Relaxed structures: bilayer TaTe4Br

The layers stand free in vacuum.

The bilayer (4 Br, 4 Ta and 16 Te atoms), relaxed in r2SCAN+rVV10:
24
Lattice="6.6938 -0.0277 0 -3.3604 8.2358 0 0 0 25.92" pbc="T T F"
Te 4.795 2.445 7.378
Te 1.449 3.569 7.376
Te 1.441 0.997 8.528
Te -1.889 5.047 8.52
Br 1.442 7.127 8.55
Ta -0.224 3.024 9.629
Ta 3.122 3.01 9.622
Te 4.784 0.971 10.712
Te 1.461 5.054 10.702
Br -1.904 7.141 10.658
Te 1.452 2.493 11.886
Te 4.794 3.534 11.884
Te -0.223 6.609 14.036
Te 3.119 7.65 14.034
Te 3.147 0.936 15.208
Te 3.11 5.089 15.218
Br -0.219 3.03 15.262
Ta -1.899 7.146 16.291
Ta 1.449 7.132 16.298
Te -0.203 0.937 17.392
Br 3.129 3.015 17.37
Te -0.233 5.124 17.4
Te 3.121 6.573 18.544
Te -0.224 7.698 18.542

One layer alone (2 Br, 2 Ta and 8 Te atoms), relaxed in r2SCAN+rVV10:
12
Lattice="6.6938 -0.0277 0 -3.3604 8.2358 0 0 0 25.92" pbc="T T F"
Te -0.227 6.596 14.048
Te 3.123 7.665 14.046
Te 3.142 0.929 15.212
Br -0.218 3.029 15.237
Te 3.115 5.097 15.217
Ta -1.899 7.146 16.299
Ta 1.449 7.133 16.299
Te -0.205 0.946 17.383
Br 3.128 3.015 17.363
Te -0.232 5.114 17.388
Te 3.12 6.587 18.552
Te -0.223 7.683 18.55
